Relaxed structures from a DFT study of the coincidence interface of Mo(110) with β-Si3N4(0001)

They can include metastable forms and reference structures, such as a clean host or a free molecule. Learned potentials proposed many of the starting structures, and made any amorphous part.

A periodic cell (Mo90N128Si96), relaxed in r2SCAN with the first 43 atoms held:
314
Lattice="0 7.7175 0.0009 -13.6428 0 -0.001 -1.5864 -1.191 36.6131" pbc="T T T"
Mo -8.42 0.877 0.826
Mo -11.044 1.123 0.948
Mo -5.678 1.086 0.905
Mo -12.134 3.573 0.926
Mo -6.43 3.648 0.893
Mo -1.152 3.65 0.918
Mo -9.145 3.692 0.929
Mo -12.894 6.326 0.948
Mo -1.97 6.362 0.932
Mo -3.803 3.901 0.996
Mo -4.747 6.327 1.016
Mo -0.094 1.064 1.068
Mo -2.956 1.17 1.127
Mo -10.225 6.047 1.198
Mo -7.428 6.262 1.261
N -2.217 1.035 34.122
N -11.524 1.509 34.089
N -6.632 1.465 34.147
N -4.756 5.206 34.121
Si -10.842 -0.084 34.244
Si -14.828 2.466 34.171
Si -4.008 3.623 34.236
N -9.051 4.971 34.155
N -13.455 5.413 34.177
Si -8.396 1.655 34.269
N -2.256 3.856 34.271
Si -1.58 5.478 34.279
Si -7.985 6.346 34.288
N -9.074 0.033 34.384
N -4.509 -0.026 35.486
Si -12.046 2.378 35.481
N -13.745 2.528 35.482
Si -2.779 0.257 35.566
Si -5.618 1.351 35.552
N -8.993 2.547 35.638
N -4.445 2.674 35.628
Si -9.533 4.221 35.643
Si -12.485 5.499 35.598
Si -5.169 6.061 35.564
N -11.485 -0.78 35.69
N -11.33 4.036 35.652
N -6.9 6.349 35.676
N -2.104 6.251 35.795
Mo -10.156 2.353 3.106
Mo -7.409 2.403 3.126
Mo -0.171 4.976 3.131
Mo -6.5 -0.106 3.244
Mo -12.903 2.393 3.226
Mo -4.699 2.437 3.202
Mo -1.972 2.447 3.182
Mo -11.077 4.908 3.214
Mo -2.884 5.008 3.206
Mo -11.984 7.512 3.172
Mo -1.075 7.538 3.203
Mo -9.247 7.55 3.21
Mo -3.807 7.557 3.208
Mo -8.314 4.922 3.272
Mo -5.593 4.97 3.251
Mo -13.803 1.112 5.418
Mo -11.071 1.099 5.426
Mo -8.354 1.107 5.416
Mo -5.609 1.118 5.418
Mo -2.881 1.118 5.44
Mo -11.994 3.663 5.42
Mo -9.251 3.66 5.42
Mo -6.512 3.676 5.438
Mo -3.783 3.691 5.441
Mo -1.067 3.696 5.439
Mo -12.894 6.25 5.417
Mo -10.171 6.246 5.43
Mo -7.434 6.253 5.449
Mo -4.705 6.259 5.446
Mo -1.971 6.259 5.442
Mo -9.249 -0.176 7.645
Mo -10.165 2.39 7.641
Mo -8.346 4.965 7.65
Mo -11.992 -0.179 7.653
Mo -6.516 -0.174 7.677
Mo -3.779 -0.17 7.674
Mo -1.071 -0.169 7.671
Mo -12.898 2.4 7.661
Mo -7.419 2.402 7.651
Mo -4.691 2.406 7.656
Mo -1.976 2.408 7.672
Mo -13.804 4.967 7.683
Mo -11.08 4.961 7.653
Mo -5.595 4.978 7.677
Mo -2.881 4.987 7.69
Mo -6.531 3.693 9.835
Mo -5.624 1.047 9.855
Mo -11.077 1.123 9.856
Mo -8.335 1.118 9.859
Mo -2.902 1.091 9.904
Mo -13.83 1.162 9.903
Mo -11.957 3.657 9.916
Mo -9.249 3.674 9.867
Mo -3.784 3.696 9.925
Mo -1.075 3.703 9.93
Mo -10.166 6.219 9.885
Mo -7.43 6.236 9.885
Mo -12.885 6.256 9.872
Mo -4.728 6.24 9.971
Mo -2 6.268 9.96
Mo -9.195 -0.157 11.936
Mo -4.754 2.425 11.904
Mo -12.021 -0.148 12.003
Mo -7.402 2.414 12.03
Mo -13.583 4.963 12.037
Mo -1.05 -0.178 12.081
Mo -10.2 2.342 12.127
Mo -12.892 2.356 12.129
Mo -8.311 4.839 12.084
Mo -10.97 5.024 12.138
Mo -6.489 -0.086 12.161
Mo -5.673 5.042 12.188
Mo -2.872 5 12.204
Mo -3.795 -0.061 12.3
Mo -2.07 2.282 12.262
N -2.351 0.682 13.672
N -11.552 1.408 13.894
N -2.362 3.641 13.899
N -6.793 1.323 13.986
Si -4.108 3.51 14.033
N -9.149 4.976 14.048
N -4.654 5.181 14.034
Si -1.34 6.104 13.999
Si -10.9 -0.306 14.106
Si -8.531 1.586 14.108
Si -0.663 3.346 14.136
Si -8.015 6.321 14.098
N -9.169 -0.052 14.187
N -13.665 4.995 14.325
N -4.595 0.014 15.247
Si -2.835 0.259 15.342
Si -5.704 1.395 15.367
Si -12.042 2.216 15.402
N -11.365 3.843 15.382
Si -9.616 4.066 15.43
Si -5.244 6.094 15.391
N -13.782 2.46 15.522
N -8.919 2.468 15.54
N -4.62 2.767 15.509
Si -12.44 5.206 15.547
N -7.005 6.251 15.51
N -2.028 6.443 15.528
N -11.456 6.648 15.554
N -2.329 1.091 16.822
N -2.275 3.881 16.817
N -9.1 -0.022 16.916
N -11.592 1.387 16.887
N -6.632 1.419 16.879
Si -8.389 1.595 16.94
Si -1.224 2.458 16.877
Si -4.044 3.669 16.886
N -9.116 4.89 16.905
N -4.765 5.281 16.876
Si -1.551 5.49 16.904
Si -8.038 6.282 16.927
Si -10.86 -0.211 16.953
N -13.435 5.285 16.979
N -4.568 0.019 18.27
Si -2.811 0.224 18.286
Si -5.622 1.432 18.309
Si -12.111 2.249 18.323
N -13.882 2.402 18.33
N -4.561 2.847 18.335
N -11.391 3.859 18.331
Si -9.63 4.055 18.345
Si -5.276 6.121 18.319
N -2.045 6.349 18.338
N -8.871 2.463 18.368
Si -12.438 5.276 18.394
N -7.043 6.267 18.359
N -11.375 6.682 18.391
N -2.302 1.053 19.748
Si -10.849 -0.185 19.812
N -9.09 0.006 19.8
N -11.616 1.404 19.777
N -6.608 1.456 19.768
Si -8.375 1.616 19.801
Si -1.229 2.453 19.768
Si -4.034 3.68 19.772
N -2.274 3.876 19.754
N -9.112 4.901 19.786
N -13.44 5.313 19.819
N -4.783 5.277 19.77
Si -1.563 5.49 19.783
Si -8.043 6.305 19.794
N -4.569 0.019 21.199
Si -2.813 0.218 21.2
Si -5.616 1.434 21.211
Si -12.106 2.263 21.216
N -13.874 2.425 21.21
N -8.869 2.478 21.234
N -4.553 2.843 21.215
N -11.391 3.874 21.227
Si -9.631 4.07 21.23
Si -12.44 5.289 21.25
Si -5.279 6.125 21.214
N -7.046 6.282 21.231
N -2.052 6.344 21.221
N -11.373 6.695 21.248
N -2.292 1.055 22.646
Si -10.85 -0.181 22.68
N -9.092 0.016 22.677
N -11.613 1.411 22.661
N -6.612 1.463 22.657
Si -8.379 1.627 22.674
Si -1.225 2.461 22.652
Si -4.031 3.678 22.657
N -2.273 3.877 22.652
N -9.11 4.912 22.668
N -13.439 5.322 22.682
N -4.789 5.272 22.658
Si -1.562 5.489 22.665
Si -8.043 6.318 22.672
N -4.568 0.02 24.093
Si -2.811 0.22 24.092
Si -5.617 1.435 24.099
Si -12.102 2.269 24.099
N -13.869 2.432 24.092
N -8.87 2.486 24.112
N -4.552 2.842 24.098
N -11.389 3.88 24.109
Si -9.631 4.079 24.111
Si -12.44 5.294 24.12
Si -5.279 6.127 24.1
N -7.046 6.291 24.111
N -2.052 6.345 24.104
N -11.372 6.7 24.12
N -2.288 1.056 25.533
N -11.61 1.415 25.54
N -6.613 1.467 25.541
Si -1.223 2.464 25.533
Si -4.03 3.678 25.54
N -2.272 3.878 25.537
N -4.791 5.271 25.541
Si -1.561 5.489 25.548
Si -10.849 -0.177 25.556
N -9.092 0.022 25.557
Si -8.38 1.633 25.554
N -9.108 4.919 25.55
N -13.437 5.328 25.557
Si -8.042 6.325 25.554
N -4.567 0.021 26.977
Si -2.809 0.219 26.975
Si -5.616 1.436 26.981
Si -12.099 2.275 26.975
N -13.867 2.436 26.97
N -8.868 2.491 26.995
N -4.549 2.841 26.981
N -11.388 3.886 26.989
Si -9.629 4.085 26.993
Si -12.438 5.301 26.997
Si -5.28 6.128 26.983
N -7.046 6.297 26.995
N -2.051 6.343 26.989
N -11.37 6.706 27
Si -10.846 -0.169 28.438
N -9.09 0.029 28.447
N -2.283 1.053 28.414
N -11.605 1.424 28.413
N -6.611 1.47 28.422
Si -8.376 1.639 28.44
Si -14.864 2.464 28.409
Si -4.028 3.679 28.424
N -2.271 3.877 28.421
N -9.106 4.924 28.432
N -13.433 5.337 28.438
N -4.793 5.27 28.421
Si -1.559 5.488 28.435
Si -8.041 6.33 28.441
Si -12.098 2.288 29.84
N -13.865 2.442 29.842
N -4.564 0.018 29.858
Si -2.806 0.211 29.852
Si -5.61 1.437 29.858
N -8.863 2.495 29.883
N -4.54 2.838 29.864
N -11.385 3.899 29.871
Si -9.622 4.09 29.876
Si -12.433 5.317 29.878
Si -5.282 6.126 29.861
N -7.047 6.305 29.884
N -2.053 6.334 29.88
N -11.364 6.722 29.89
Si -10.84 -0.145 31.33
N -2.271 1.04 31.285
N -11.594 1.45 31.275
N -6.603 1.476 31.295
Si -8.367 1.649 31.335
Si -14.861 2.459 31.283
Si -4.026 3.673 31.314
N -2.268 3.872 31.318
N -9.095 4.926 31.311
N -4.798 5.26 31.291
N -13.428 5.36 31.319
Si -1.559 5.483 31.335
Si -8.033 6.336 31.343
N -9.082 0.038 31.364
N -4.557 0.009 32.745
Si -2.796 0.196 32.717
Si -5.604 1.433 32.726
Si -12.093 2.332 32.685
N -13.856 2.462 32.701
Si -5.277 6.112 32.73
N -11.355 -0.954 32.792
N -8.861 2.493 32.78
N -4.518 2.816 32.751
N -11.378 3.943 32.774
Si -9.601 4.099 32.76
Si -12.426 5.362 32.753
N -7.035 6.323 32.783
N -2.069 6.311 32.789

A slab (Mo90N128Si96), relaxed in r2SCAN with the first 43 atoms held:
314
Lattice="0 7.7175 0 -13.6428 0 0 0 0 47.9551" pbc="T T F"
N -11.528 1.501 26.63
N -2.222 1.027 26.663
N -6.637 1.457 26.688
Si -1.19 2.458 26.713
N -9.056 4.964 26.696
N -4.761 5.199 26.662
N -13.46 5.405 26.717
Si -8.401 1.647 26.81
Si -4.013 3.615 26.777
N -2.261 3.848 26.812
Si -1.585 5.47 26.82
Si -7.99 6.338 26.829
Si -10.847 7.625 26.786
N -9.079 0.025 26.926
Si -12.051 2.37 28.023
N -0.108 2.52 28.025
N -4.514 7.683 28.028
Si -2.784 0.249 28.107
Si -5.623 1.343 28.093
Si -12.49 5.49 28.139
Si -5.174 6.053 28.105
N -8.998 2.539 28.179
N -4.45 2.666 28.17
N -11.335 4.028 28.193
Si -9.538 4.213 28.184
N -6.905 6.34 28.217
N -11.491 6.929 28.232
N -2.109 6.243 28.337
Mo -8.019 2.453 30.048
Mo -10.009 7.399 29.981
Mo -0.08 2.378 30.082
Mo -10.734 2.497 30.084
Mo -2.741 2.454 30.072
Mo -0.84 5.131 30.102
Mo -3.559 5.166 30.086
Mo -12.633 7.645 30.103
Mo -7.267 7.608 30.06
Mo -5.392 2.705 30.151
Mo -6.336 5.132 30.171
Mo -1.683 7.586 30.223
Mo -4.545 7.692 30.282
Mo -11.814 4.852 30.353
Mo -9.017 5.067 30.416
N -9.102 0.021 6.355
N -2.28 3.88 6.354
N -11.587 1.427 6.55
N -2.324 1.059 6.56
N -6.627 1.422 6.575
N -9.145 4.918 6.562
N -13.448 5.281 6.575
N -4.766 5.286 6.551
Si -10.802 0.052 6.795
Si -8.212 1.46 6.804
Si -1.469 2.391 6.799
Si -3.981 3.912 6.795
Si -1.39 5.319 6.803
Si -8.29 6.25 6.801
N -4.576 0.012 7.943
Si -2.826 0.2 7.917
Si -5.614 1.427 7.918
Si -12.113 2.269 7.909
N -11.398 3.871 7.944
Si -9.648 4.059 7.919
Si -12.435 5.285 7.919
Si -5.292 6.128 7.91
N -8.923 2.429 8.013
N -0.255 2.478 8.003
N -4.498 2.823 8.006
N -7.076 6.337 8.005
N -2.101 6.288 8.012
N -11.319 6.681 8.006
N -9.1 0.008 9.407
N -2.287 1.007 9.434
N -11.658 1.413 9.43
N -6.593 1.484 9.439
N -2.279 3.867 9.405
N -9.108 4.866 9.436
N -13.415 5.343 9.439
N -4.837 5.272 9.431
Si -8.356 1.625 9.478
Si -1.242 2.421 9.473
Si -4.059 3.695 9.473
Si -1.534 5.483 9.476
Si -8.064 6.28 9.475
Si -10.88 7.553 9.473
N -4.575 0.011 10.88
Si -2.819 0.202 10.875
Si -5.618 1.428 10.877
Si -12.113 2.263 10.872
N -0.24 2.426 10.894
N -8.879 2.465 10.9
N -4.55 2.836 10.896
N -11.396 3.87 10.881
Si -9.641 4.061 10.877
Si -12.439 5.286 10.878
Si -5.292 6.122 10.873
N -7.062 6.285 10.897
N -2.058 6.324 10.899
N -11.371 6.695 10.897
N -9.1 0.009 12.326
N -2.296 1.041 12.323
N -11.621 1.407 12.322
N -6.616 1.457 12.327
Si -8.381 1.617 12.339
Si -1.234 2.448 12.334
Si -4.038 3.676 12.335
N -2.279 3.867 12.323
N -9.118 4.9 12.326
N -13.437 5.316 12.327
N -4.801 5.266 12.323
Si -1.559 5.476 12.337
Si -8.056 6.307 12.337
Si -10.859 7.535 12.336
N -4.573 0.011 13.768
Si -2.816 0.209 13.766
Si -5.622 1.426 13.768
Si -12.107 2.26 13.764
N -0.232 2.423 13.768
N -8.876 2.475 13.775
N -4.557 2.834 13.771
N -11.395 3.87 13.77
Si -9.637 4.068 13.769
Si -12.444 5.285 13.769
Si -5.287 6.119 13.766
N -7.054 6.282 13.773
N -2.055 6.333 13.773
N -11.378 6.692 13.773
N -9.099 0.011 15.214
N -2.294 1.047 15.206
N -11.616 1.404 15.205
N -6.62 1.457 15.21
Si -8.386 1.622 15.216
Si -1.228 2.454 15.208
Si -4.036 3.67 15.211
N -2.278 3.869 15.208
N -9.115 4.907 15.211
N -13.441 5.316 15.212
N -4.796 5.263 15.208
Si -1.565 5.479 15.213
Si -8.049 6.314 15.214
Si -10.857 7.529 15.213
N -4.573 0.012 16.649
Si -2.815 0.211 16.647
Si -5.623 1.426 16.65
Si -12.105 2.261 16.644
N -0.229 2.425 16.645
Si -5.285 6.119 16.649
N -8.876 2.479 16.655
N -4.557 2.832 16.65
N -11.394 3.873 16.651
Si -9.636 4.073 16.653
Si -12.444 5.286 16.653
N -7.052 6.285 16.654
N -2.055 6.336 16.652
N -11.378 6.692 16.655
N -9.098 0.014 18.099
N -2.291 1.048 18.085
N -11.614 1.406 18.084
N -6.62 1.459 18.09
Si -8.386 1.625 18.097
Si -1.227 2.456 18.083
Si -4.035 3.67 18.09
N -2.277 3.869 18.088
N -9.113 4.911 18.093
N -13.44 5.32 18.095
N -4.796 5.262 18.089
Si -1.565 5.48 18.094
Si -8.047 6.317 18.097
Si -10.855 7.531 18.095
N -4.571 0.012 19.527
Si -2.814 0.21 19.524
Si -5.621 1.427 19.528
Si -12.103 2.266 19.519
N -0.227 2.428 19.519
N -8.874 2.483 19.539
N -4.554 2.832 19.529
N -11.392 3.877 19.531
Si -9.634 4.076 19.536
Si -12.442 5.292 19.536
Si -5.285 6.119 19.529
N -7.051 6.289 19.538
N -2.055 6.334 19.535
N -11.375 6.697 19.539
N -9.095 0.02 20.99
N -2.287 1.045 20.961
N -11.61 1.415 20.956
N -6.616 1.462 20.968
Si -8.382 1.631 20.983
Si -1.226 2.455 20.957
Si -4.033 3.67 20.97
N -2.275 3.869 20.968
N -9.111 4.915 20.975
N -13.437 5.328 20.978
N -4.798 5.261 20.966
Si -1.563 5.479 20.979
Si -8.046 6.322 20.984
Si -10.852 7.539 20.979
N -4.569 0.01 22.405
Si -2.81 0.203 22.397
Si -5.615 1.428 22.402
Si -12.102 2.279 22.383
N -0.226 2.433 22.388
N -8.868 2.487 22.426
N -4.545 2.829 22.409
N -11.39 3.891 22.414
Si -9.627 4.081 22.418
Si -12.438 5.308 22.419
Si -5.288 6.118 22.405
N -7.052 6.297 22.427
N -2.057 6.325 22.424
N -11.369 6.713 22.431
N -2.276 1.032 23.829
N -11.599 1.441 23.817
N -6.609 1.467 23.839
Si -1.223 2.451 23.827
N -4.803 5.252 23.834
N -9.088 0.03 23.907
Si -8.373 1.641 23.877
Si -4.031 3.664 23.857
N -2.273 3.863 23.862
N -9.1 4.918 23.853
N -13.432 5.352 23.861
Si -1.563 5.475 23.877
Si -8.038 6.328 23.885
Si -10.845 7.563 23.871
Si -12.098 2.324 25.227
N -0.218 2.454 25.245
N -4.563 0.001 25.289
Si -2.801 0.187 25.259
Si -5.609 1.425 25.268
N -8.866 2.485 25.322
N -4.523 2.808 25.294
N -11.383 3.935 25.316
Si -9.606 4.091 25.301
Si -12.43 5.354 25.294
Si -5.282 6.104 25.272
N -7.04 6.315 25.325
N -2.074 6.303 25.331
N -11.36 6.755 25.334
Mo -11.742 1.155 32.26
Mo -9.003 1.205 32.284
Mo -3.559 1.249 32.333
Mo -1.758 3.78 32.279
Mo -13.569 6.317 32.323
Mo -6.29 1.241 32.359
Mo -0.846 1.195 32.383
Mo -12.664 3.712 32.369
Mo -9.904 3.725 32.426
Mo -7.188 3.775 32.407
Mo -4.475 3.813 32.36
Mo -2.664 6.34 32.356
Mo -10.836 6.352 32.366
Mo -8.091 6.414 32.404
Mo -5.4 6.364 32.361
Mo -13.572 2.467 34.57
Mo -10.837 2.469 34.585
Mo -8.103 2.483 34.598
Mo -5.374 2.494 34.584
Mo -2.655 2.499 34.582
Mo -11.757 5.056 34.589
Mo -9.029 5.064 34.608
Mo -6.295 5.064 34.597
Mo -3.562 5.068 34.581
Mo -0.835 5.052 34.571
Mo -12.652 7.619 34.585
Mo -9.94 7.638 34.579
Mo -7.205 7.643 34.575
Mo -4.471 7.643 34.594
Mo -1.743 7.634 34.568
Mo -11.752 1.197 36.81
Mo -9.018 1.204 36.824
Mo -6.292 1.209 36.822
Mo -3.559 1.207 36.81
Mo -0.833 1.204 36.805
Mo -12.657 3.773 36.814
Mo -9.932 3.77 36.817
Mo -7.199 3.78 36.825
Mo -4.47 3.781 36.822
Mo -1.741 3.774 36.808
Mo -13.571 6.345 36.81
Mo -10.839 6.349 36.825
Mo -2.65 6.349 36.814
Mo -8.112 6.351 36.828
Mo -5.38 6.358 36.821
Mo -13.568 2.487 39.053
Mo -10.841 2.492 39.062
Mo -8.113 2.49 39.063
Mo -5.379 2.488 39.061
Mo -2.651 2.488 39.056
Mo -11.75 5.059 39.057
Mo -9.02 5.066 39.067
Mo -6.291 5.061 39.065
Mo -3.562 5.061 39.057
Mo -0.834 5.061 39.058
Mo -12.66 7.636 39.057
Mo -9.934 7.634 39.061
Mo -7.2 7.637 39.065
Mo -4.473 7.633 39.06
Mo -1.745 7.634 39.056
Mo -11.752 1.203 41.183
Mo -9.021 1.207 41.184
Mo -6.29 1.202 41.184
Mo -3.559 1.206 41.182
Mo -0.834 1.205 41.184
Mo -12.656 3.777 41.186
Mo -9.934 3.774 41.186
Mo -7.199 3.778 41.184
Mo -4.466 3.777 41.185
Mo -1.74 3.778 41.178
Mo -13.57 6.347 41.18
Mo -8.115 6.346 41.185
Mo -5.379 6.348 41.181
Mo -10.842 6.352 41.186
Mo -2.65 6.351 41.183
